Relaxed structures from a DFT study of B on Ge's site at the 30° Shockley partial in Ge (Fd-3m)

They can include metastable forms and reference structures, such as a clean host or a free molecule. Learned potentials proposed many of the starting structures, and made any amorphous part.

The defect in the dipole's cell (BGe575, charge -1), relaxed in r2SCAN:
576
Lattice="21.4749 -19.7064 0.976 20.3655 19.7064 -0.8394 0 0 16.0607" pbc="T T T"
Ge 12.513 9.428 -0.34
Ge 28.775 10.246 -0.28
Ge 17.225 6.148 -0.164
Ge 26.499 6.957 -0.193
Ge 26.474 9.407 -0.199
Ge 14.849 10.25 -0.221
Ge 14.87 12.725 -0.202
Ge 21.948 2.861 -0.055
Ge 17.281 3.689 -0.095
Ge 24.252 3.684 -0.084
Ge 24.192 6.138 -0.138
Ge 19.548 6.96 -0.135
Ge 19.525 9.419 -0.149
Ge 21.846 10.234 -0.145
Ge 21.85 12.693 -0.113
Ge 17.213 13.525 -0.127
Ge 24.167 13.511 -0.141
Ge 24.201 15.969 -0.073
Ge 17.267 15.987 -0.049
Ge 19.609 16.811 -0.022
Ge 19.752 -0.416 0.086
Ge 15.201 0.405 0.072
Ge 22.052 0.405 0.062
Ge 12.936 -0.431 0.153
Ge 12.971 -2.903 0.286
Ge 26.908 -2.852 0.256
Ge 29.335 -6.936 0.42
Ge 31.673 -3.569 0.44
Ge 10.748 -6.306 0.46
Ge 31.666 -6.07 0.518
Ge 10.741 -3.899 0.46
Ge 8.412 -7.029 0.585
Ge 6.139 -2.9 0.704
Ge 34.04 -2.818 0.88
Ge 6.198 -0.413 0.881
Ge 3.94 0.427 0.981
Ge 41.262 -0.42 1.106
Ge 38.969 0.418 1.16
Ge 4.229 2.886 1.205
Ge 34.262 -0.372 1.349
Ge 6.599 3.687 1.283
Ge 6.647 6.156 1.368
Ge 34.556 3.761 1.492
Ge 34.581 6.199 1.537
Ge 8.996 6.944 1.578
Ge 11.346 10.279 1.637
Ge 32.249 2.989 1.697
Ge 13.712 6.139 1.745
Ge 29.974 6.976 1.651
Ge 29.951 9.422 1.685
Ge 9.598 -0.655 1.796
Ge 11.434 2.81 1.753
Ge 13.755 3.672 1.831
Ge 27.727 3.691 1.843
Ge 27.676 6.144 1.798
Ge 16.04 6.966 1.826
Ge 16.025 9.433 1.803
Ge 25.317 10.223 1.819
Ge 25.313 12.674 1.846
Ge 18.462 2.864 1.937
Ge 25.432 2.864 1.919
Ge 20.776 3.681 1.941
Ge 20.716 6.138 1.882
Ge 23.03 6.953 1.871
Ge 23.004 9.408 1.859
Ge 18.356 10.242 1.854
Ge 18.368 12.705 1.886
Ge 20.696 13.521 1.903
Ge 23.279 -0.414 2.049
Ge 30.096 -0.385 1.988
Ge 25.588 0.409 1.996
Ge 20.743 15.98 1.979
Ge 23.068 16.807 1.958
Ge 16.291 -0.42 2.134
Ge 11.748 0.382 2.134
Ge 18.592 0.409 2.091
Ge 18.751 -16.817 2.192
Ge 21.077 -15.988 2.173
Ge 21.133 -13.529 2.247
Ge 21.077 -3.687 2.206
Ge 16.424 -2.877 2.224
Ge 23.392 -2.869 2.208
Ge 16.522 -12.691 2.306
Ge 23.461 -12.708 2.263
Ge 16.525 -10.241 2.332
Ge 23.481 -10.246 2.294
Ge 18.836 -9.42 2.292
Ge 25.811 -9.43 2.342
Ge 18.817 -6.965 2.278
Ge 25.803 -6.964 2.32
Ge 14.174 -6.17 2.345
Ge 21.13 -6.144 2.266
Ge 14.131 -3.714 2.291
Ge 28.095 -3.672 2.311
Ge 28.132 -6.139 2.4
Ge 9.581 -3.013 2.434
Ge 30.415 -2.809 2.384
Ge 32.243 0.64 2.363
Ge 30.493 -10.274 2.507
Ge 11.898 -9.47 2.453
Ge 11.883 -7.03 2.479
Ge 32.841 -6.939 2.564
Ge 7.256 -6.224 2.614
Ge 7.276 -3.784 2.658
Ge 35.19 -6.155 2.781
Ge 7.574 0.372 2.805
Ge 35.233 -3.689 2.868
Ge 37.601 -2.891 2.95
Ge 2.812 -0.425 2.978
Ge 0.522 0.416 3.039
Ge 37.883 -0.433 3.18
Ge 35.628 0.401 3.283
Ge 7.798 2.822 3.272
Ge 35.691 2.886 3.45
Ge 10.175 6.083 3.622
Ge 33.431 7.006 3.566
Ge 10.171 3.585 3.685
Ge 31.105 3.876 3.683
Ge 31.094 6.281 3.688
Ge 12.51 6.943 3.724
Ge 12.513 9.429 3.676
Ge 28.798 10.216 3.729
Ge 26.515 6.959 3.817
Ge 26.483 9.411 3.813
Ge 14.85 10.249 3.802
Ge 14.867 12.722 3.832
Ge 14.951 2.854 3.883
Ge 28.874 2.887 3.858
Ge 17.273 3.683 3.922
Ge 24.265 3.679 3.927
Ge 17.217 6.145 3.852
Ge 24.207 6.136 3.874
Ge 19.542 6.958 3.88
Ge 19.523 9.419 3.864
Ge 21.845 10.235 3.869
Ge 21.856 12.696 3.898
Ge 17.209 13.524 3.9
Ge 24.176 13.513 3.87
Ge 24.22 15.973 3.935
Ge 28.915 0.417 3.982
Ge 21.96 2.862 3.957
Ge 17.258 15.986 3.986
Ge 19.597 16.81 4.005
Ge 19.81 -0.412 4.085
Ge 26.65 -0.412 4.073
Ge 15.077 0.401 4.121
Ge 22.114 0.407 4.059
Ge 22.209 -16.818 4.173
Ge 17.628 -15.982 4.228
Ge 24.552 -15.989 4.196
Ge 17.6 -3.695 4.231
Ge 24.568 -3.693 4.242
Ge 19.904 -2.868 4.202
Ge 12.769 -0.457 4.232
Ge 17.668 -13.525 4.294
Ge 24.616 -13.527 4.275
Ge 19.983 -12.703 4.266
Ge 26.956 -12.715 4.34
Ge 19.993 -10.244 4.296
Ge 15.368 -9.425 4.35
Ge 22.313 -9.426 4.299
Ge 15.348 -6.974 4.341
Ge 22.296 -6.967 4.284
Ge 24.618 -6.152 4.311
Ge 17.654 -6.149 4.287
Ge 12.972 -2.906 4.308
Ge 26.883 -2.861 4.279
Ge 13.069 -10.27 4.432
Ge 26.985 -10.244 4.364
Ge 29.335 -6.944 4.436
Ge 29.325 -9.429 4.486
Ge 10.702 -6.18 4.484
Ge 31.673 -6.088 4.534
Ge 10.684 -3.716 4.491
Ge 31.685 -3.594 4.466
Ge 8.411 -7.038 4.599
Ge 6.181 -2.929 4.71
Ge 6.389 -0.461 4.825
Ge 34.072 -2.85 4.879
Ge 4.084 0.405 4.943
Ge 32.311 0.634 4.922
Ge 41.209 -0.424 5.181
Ge 4.249 2.875 5.207
Ge 34.445 -0.42 5.272
Ge 38.92 0.415 5.261
Ge 6.612 3.677 5.277
Ge 6.655 6.149 5.372
Ge 34.583 3.772 5.483
Ge 32.289 2.983 5.6
Ge 34.59 6.208 5.55
Ge 9.001 6.941 5.588
Ge 29.964 6.998 5.745
Ge 29.948 9.438 5.741
Ge 11.344 10.277 5.655
Ge 11.403 2.792 5.782
Ge 13.701 6.126 5.765
Ge 27.667 6.151 5.826
Ge 16.033 6.956 5.844
Ge 16.023 9.424 5.821
Ge 25.316 10.22 5.832
Ge 30.268 -0.363 5.921
Ge 18.467 2.865 5.948
Ge 25.422 2.865 5.949
Ge 13.738 3.654 5.851
Ge 27.716 3.697 5.867
Ge 20.719 6.138 5.893
Ge 23.033 6.952 5.88
Ge 23.003 9.407 5.87
Ge 18.357 10.235 5.869
Ge 18.374 12.697 5.901
Ge 25.308 12.67 5.865
Ge 20.702 13.518 5.916
Ge 20.779 3.681 5.951
Ge 20.754 15.978 5.989
Ge 23.081 16.807 5.966
Ge 16.332 -0.421 6.098
Ge 23.242 -0.416 6.109
Ge 18.625 0.41 6.071
Ge 25.536 0.41 6.087
Ge 18.743 -16.817 6.223
Ge 21.07 -15.986 6.199
Ge 21.072 -3.689 6.225
Ge 16.43 -2.877 6.231
Ge 23.384 -2.871 6.229
Ge 21.129 -13.526 6.268
Ge 16.529 -12.686 6.317
Ge 23.457 -12.703 6.283
Ge 16.527 -10.236 6.347
Ge 23.481 -10.241 6.311
Ge 18.838 -9.419 6.309
Ge 18.814 -6.964 6.298
Ge 25.808 -6.958 6.335
Ge 21.127 -6.146 6.285
Ge 14.138 -3.716 6.312
Ge 28.106 -3.658 6.326
Ge 11.573 0.355 6.256
Ge 11.899 -9.47 6.444
Ge 25.812 -9.425 6.36
Ge 11.888 -7.032 6.443
Ge 14.18 -6.171 6.354
Ge 28.14 -6.13 6.412
Ge 30.439 -2.799 6.395
Ge 30.493 -10.278 6.523
Ge 32.833 -6.942 6.591
Ge 7.251 -6.234 6.632
Ge 9.548 -3.003 6.582
Ge 7.254 -3.795 6.703
Ge 35.177 -6.148 6.811
Ge 35.211 -3.676 6.915
Ge 2.885 -0.424 6.941
Ge 7.386 0.41 6.927
Ge 37.573 -2.879 6.98
Ge 0.596 0.416 7.019
Ge 9.526 -0.65 7.256
Ge 37.706 -0.409 7.259
Ge 7.761 2.844 7.305
Ge 35.394 0.448 7.402
Ge 35.642 2.914 7.486
Ge 10.166 6.086 7.642
Ge 33.434 7.005 7.585
Ge 10.152 3.591 7.707
Ge 31.176 3.665 7.715
Ge 31.149 6.135 7.708
Ge 12.505 6.941 7.74
Ge 12.513 9.426 7.691
Ge 26.499 6.96 7.837
Ge 26.474 9.408 7.83
Ge 14.85 10.247 7.817
Ge 28.777 10.241 7.753
Ge 14.871 12.721 7.847
Ge 14.967 2.854 7.894
Ge 28.876 2.89 7.875
Ge 17.282 3.688 7.934
Ge 24.25 3.683 7.947
Ge 17.226 6.147 7.866
Ge 24.193 6.137 7.892
Ge 19.549 6.959 7.894
Ge 19.526 9.418 7.881
Ge 21.847 10.233 7.884
Ge 21.851 12.692 7.916
Ge 17.214 13.523 7.908
Ge 24.168 13.511 7.888
Ge 29.11 0.446 7.968
Ge 21.947 2.86 7.975
Ge 17.268 15.985 7.992
Ge 24.202 15.968 7.956
Ge 19.61 16.81 8.013
Ge 19.757 -0.415 8.117
Ge 26.795 -0.407 8.069
Ge 15.203 0.404 8.101
Ge 22.058 0.405 8.095
Ge 22.229 -16.818 8.182
Ge 24.568 -15.991 8.201
Ge 17.591 -3.693 8.249
Ge 19.894 -2.87 8.221
Ge 12.936 -0.431 8.182
Ge 17.604 -15.986 8.252
Ge 17.657 -13.527 8.314
Ge 24.623 -13.529 8.283
Ge 19.976 -12.705 8.285
Ge 19.994 -10.245 8.313
Ge 22.314 -9.424 8.316
Ge 22.302 -6.964 8.299
Ge 17.642 -6.149 8.305
Ge 24.624 -6.146 8.326
Ge 24.575 -3.685 8.257
Ge 12.971 -2.903 8.316
Ge 26.898 -2.862 8.298
Ge 26.964 -12.722 8.35
Ge 13.051 -10.253 8.449
Ge 26.987 -10.249 8.378
Ge 15.361 -9.432 8.367
Ge 15.336 -6.98 8.36
Ge 29.324 -9.429 8.5
Ge 29.329 -6.944 8.454
Ge 10.749 -6.306 8.49
Ge 10.741 -3.899 8.489
Ge 31.666 -3.582 8.499
Ge 8.413 -7.033 8.616
Ge 31.661 -6.08 8.556
Ge 6.14 -2.901 8.733
Ge 34.03 -2.801 8.919
Ge 6.198 -0.414 8.91
Ge 3.941 0.426 9.01
Ge 41.266 -0.423 9.153
Ge 38.975 0.416 9.226
Ge 4.229 2.885 9.235
Ge 6.599 3.687 9.313
Ge 34.199 -0.353 9.446
Ge 6.647 6.155 9.399
Ge 34.55 3.757 9.542
Ge 34.579 6.196 9.575
Ge 8.996 6.943 9.609
Ge 29.969 6.987 9.713
Ge 29.949 9.43 9.73
Ge 11.346 10.275 9.668
Ge 9.598 -0.655 9.824
Ge 11.434 2.81 9.783
Ge 32.259 2.943 9.788
Ge 13.712 6.138 9.775
Ge 27.669 6.153 9.832
Ge 16.027 9.429 9.837
Ge 25.316 10.224 9.849
Ge 13.755 3.671 9.861
Ge 27.713 3.702 9.887
Ge 20.715 6.137 9.912
Ge 16.041 6.963 9.857
Ge 23.03 6.954 9.901
Ge 23.004 9.408 9.888
Ge 18.358 10.24 9.885
Ge 18.371 12.703 9.918
Ge 25.314 12.674 9.875
Ge 20.699 13.518 9.934
Ge 18.462 2.864 9.967
Ge 25.423 2.866 9.955
Ge 20.775 3.68 9.971
Ge 20.747 15.978 10.011
Ge 23.071 16.805 9.989
Ge 23.273 -0.414 10.093
Ge 30.125 -0.368 10.083
Ge 18.592 0.409 10.121
Ge 25.578 0.411 10.058
Ge 18.758 -16.817 10.228
Ge 21.081 -15.988 10.205
Ge 21.076 -3.688 10.239
Ge 23.39 -2.869 10.244
Ge 16.291 -0.42 10.163
Ge 11.748 0.382 10.162
Ge 21.134 -13.529 10.28
Ge 16.52 -12.693 10.34
Ge 23.461 -12.709 10.295
Ge 23.48 -10.246 10.326
Ge 18.836 -9.42 10.323
Ge 18.816 -6.965 10.31
Ge 21.13 -6.145 10.298
Ge 14.131 -3.713 10.322
Ge 28.094 -3.674 10.349
Ge 16.424 -2.877 10.255
Ge 16.525 -10.242 10.364
Ge 25.81 -9.431 10.373
Ge 25.801 -6.966 10.352
Ge 14.174 -6.168 10.377
Ge 28.128 -6.141 10.433
Ge 30.408 -2.806 10.434
Ge 30.492 -10.275 10.539
Ge 11.897 -9.466 10.488
Ge 11.883 -7.027 10.511
Ge 9.581 -3.013 10.463
Ge 32.841 -6.944 10.599
Ge 7.257 -6.223 10.643
Ge 7.277 -3.783 10.686
Ge 32.236 0.643 10.691
Ge 35.182 -6.136 10.819
Ge 7.575 0.372 10.833
Ge 35.212 -3.661 10.918
Ge 37.591 -2.889 10.983
Ge 2.821 -0.427 11.011
Ge 0.535 0.416 11.075
Ge 37.852 -0.433 11.236
Ge 7.799 2.822 11.302
Ge 35.589 0.395 11.364
Ge 35.704 2.88 11.485
Ge 33.427 7.005 11.601
Ge 10.171 3.584 11.715
Ge 10.175 6.082 11.653
Ge 31.1 6.262 11.739
Ge 12.514 9.428 11.707
Ge 31.117 3.855 11.751
Ge 12.511 6.942 11.754
Ge 26.48 9.414 11.845
Ge 28.793 10.227 11.765
Ge 14.849 10.251 11.831
Ge 14.951 2.855 11.914
Ge 28.874 2.894 11.885
Ge 17.218 6.142 11.883
Ge 24.203 6.138 11.906
Ge 19.542 6.957 11.911
Ge 26.51 6.964 11.852
Ge 19.524 9.417 11.895
Ge 21.846 10.234 11.899
Ge 14.866 12.725 11.859
Ge 21.858 12.694 11.929
Ge 17.209 13.524 11.929
Ge 24.178 13.512 11.901
Ge 21.956 2.862 11.989
Ge 17.274 3.681 11.953
Ge 24.26 3.682 11.962
Ge 17.257 15.986 12.013
Ge 24.222 15.972 11.966
Ge 19.597 16.809 12.034
Ge 19.803 -0.412 12.118
Ge 26.671 -0.406 12.124
Ge 22.104 0.407 12.095
Ge 28.934 0.431 12.052
Ge 22.213 -16.818 12.206
Ge 24.554 -15.989 12.227
Ge 19.901 -2.869 12.234
Ge 15.076 0.401 12.151
Ge 17.633 -15.98 12.259
Ge 17.669 -13.526 12.327
Ge 24.617 -13.526 12.306
Ge 19.983 -12.701 12.297
Ge 19.994 -10.243 12.327
Ge 22.314 -9.424 12.33
Ge 22.298 -6.965 12.316
Ge 17.652 -6.151 12.318
Ge 24.62 -6.148 12.344
Ge 17.598 -3.696 12.262
Ge 24.573 -3.69 12.276
Ge 12.972 -2.905 12.339
Ge 26.888 -2.854 12.317
Ge 12.768 -0.457 12.262
Ge 26.957 -12.714 12.372
Ge 26.986 -10.244 12.395
Ge 15.366 -9.427 12.381
Ge 15.347 -6.976 12.372
Ge 13.068 -10.271 12.464
Ge 29.323 -9.429 12.517
Ge 29.335 -6.945 12.467
Ge 10.701 -6.177 12.515
Ge 10.683 -3.713 12.522
Ge 31.687 -3.605 12.5
Ge 8.409 -7.03 12.632
Ge 31.668 -6.092 12.563
Ge 6.183 -2.929 12.739
Ge 34.032 -2.76 12.901
Ge 6.395 -0.461 12.856
B 32.306 0.666 12.943
Ge 4.091 0.406 12.974
Ge 41.216 -0.425 13.21
Ge 4.251 2.876 13.238
Ge 34.144 -0.269 13.264
Ge 38.93 0.416 13.287
Ge 6.613 3.678 13.308
Ge 6.656 6.15 13.403
Ge 32.3 2.711 13.543
Ge 34.535 3.722 13.496
Ge 34.57 6.167 13.576
Ge 9.002 6.942 13.619
Ge 11.346 10.279 13.684
Ge 30.533 -0.23 13.839
Ge 11.403 2.792 13.813
Ge 13.701 6.126 13.796
Ge 29.96 7.005 13.774
Ge 16.024 9.423 13.849
Ge 29.946 9.442 13.771
Ge 13.738 3.654 13.882
Ge 27.717 3.698 13.897
Ge 20.718 6.139 13.924
Ge 27.665 6.15 13.856
Ge 16.033 6.955 13.873
Ge 23.031 6.953 13.912
Ge 23.002 9.408 13.902
Ge 18.357 10.235 13.899
Ge 25.314 10.221 13.865
Ge 18.375 12.697 13.929
Ge 25.307 12.671 13.897
Ge 20.703 13.517 13.946
Ge 18.466 2.865 13.979
Ge 25.423 2.867 13.979
Ge 20.778 3.682 13.984
Ge 20.755 15.977 14.018
Ge 23.082 16.806 13.995
Ge 16.328 -0.421 14.129
Ge 23.236 -0.417 14.14
Ge 18.619 0.41 14.102
Ge 25.527 0.412 14.117
Ge 21.074 -15.983 14.229
Ge 18.748 -16.816 14.253
Ge 21.133 -13.523 14.298
Ge 16.51 -12.708 14.345
Ge 23.46 -12.697 14.313
Ge 23.488 -10.233 14.342
Ge 18.83 -9.427 14.34
Ge 18.81 -6.97 14.329
Ge 21.124 -6.149 14.316
Ge 14.137 -3.716 14.343
Ge 21.07 -3.691 14.256
Ge 16.428 -2.877 14.261
Ge 23.382 -2.872 14.26
Ge 11.573 0.356 14.287
Ge 16.518 -10.253 14.377
Ge 25.82 -9.412 14.39
Ge 25.825 -6.94 14.366
Ge 14.179 -6.17 14.385
Ge 28.16 -6.098 14.44
Ge 28.15 -3.614 14.353
Ge 30.483 -2.699 14.401
Ge 11.898 -9.469 14.475
Ge 11.887 -7.032 14.473
Ge 30.495 -10.277 14.553
Ge 32.835 -6.94 14.615
Ge 9.548 -3.002 14.614
Ge 7.249 -6.229 14.664
Ge 7.253 -3.791 14.735
Ge 35.172 -6.125 14.826
Ge 35.2 -3.645 14.908
Ge 37.568 -2.875 15
Ge 2.892 -0.425 14.969
Ge 0.605 0.417 15.044
Ge 7.388 0.41 14.959
Ge 9.527 -0.649 15.289
Ge 37.677 -0.403 15.252
Ge 35.354 0.451 15.337
Ge 7.762 2.845 15.336
Ge 35.637 2.908 15.497
Ge 31.203 3.618 15.637
Ge 33.431 6.996 15.604
Ge 10.152 3.591 15.738
Ge 10.166 6.087 15.673
Ge 31.157 6.099 15.704
Ge 12.505 6.943 15.771
Ge 29.169 0.434 15.886
Ge 14.966 2.854 15.926
Ge 28.896 2.878 15.892
Ge 26.831 -0.399 16.065
Ge 22.231 -16.817 16.212
Ge 24.569 -15.989 16.231
Ge 17.597 -15.986 16.277
Ge 17.655 -13.529 16.341
Ge 24.625 -13.526 16.313
Ge 19.974 -12.705 16.313
Ge 19.994 -10.245 16.342
Ge 22.315 -9.422 16.345
Ge 22.305 -6.962 16.328
Ge 17.64 -6.151 16.335
Ge 17.589 -3.695 16.279
Ge 24.583 -3.681 16.283
Ge 19.892 -2.871 16.251
Ge 26.966 -12.719 16.38
Ge 26.99 -10.245 16.407
Ge 15.359 -9.436 16.395
Ge 15.335 -6.984 16.389
Ge 24.629 -6.142 16.354
Ge 13.051 -10.261 16.476
Ge 29.326 -9.424 16.529
